Relaxed structures from a DFT study of a free-standing (001) film of 6 cation layers cut from β (C2/m) Ga2O3; indexed on a 12.2 × 3.0 × 5.8 Å cell, in-plane lattice relaxed, with areas as cut, bare

They can include metastable forms, forms that only their symmetry keeps from distorting, and reference structures, such as a clean host or a free molecule. Many lattices were held, and may come from another functional. Learned potentials proposed many of the starting structures, and made any amorphous part.

A film (12 Ga and 18 O atoms), relaxed in r2SCAN+rVV10 with the lattice free:
30
Lattice="3.0488 0.0001 0 1.5246 6.0258 0 0 0 31.1" pbc="T T F"
O 3.042 1.414 7.006
Ga 1.518 0.967 7.76
O 3.042 5.091 8.204
Ga 1.518 4.242 9.032
O 1.52 2.276 9.359
O 3.045 4.117 10.444
Ga 3.045 2.246 10.776
O 3.045 0.327 10.958
Ga 3.046 5.539 11.604
O 1.521 2.396 12.023
O 3.047 5.025 13.353
Ga 1.522 2.157 13.821
O 3.047 1.19 14.18
Ga 1.523 5.347 14.538
O 1.524 3.468 15.16
O 3.049 5.485 15.94
Ga 3.05 3.606 16.562
O 3.05 1.737 16.921
Ga 1.526 0.769 17.28
O 1.526 3.927 17.747
O 1.527 0.529 19.077
Ga 1.528 3.414 19.496
O 3.052 2.599 20.141
Ga 3.052 0.68 20.324
O 1.527 4.835 20.657
O 1.527 0.651 21.741
Ga 3.051 4.711 22.069
O 1.527 3.861 22.896
Ga 1.527 1.96 23.34
O 3.052 1.512 24.094
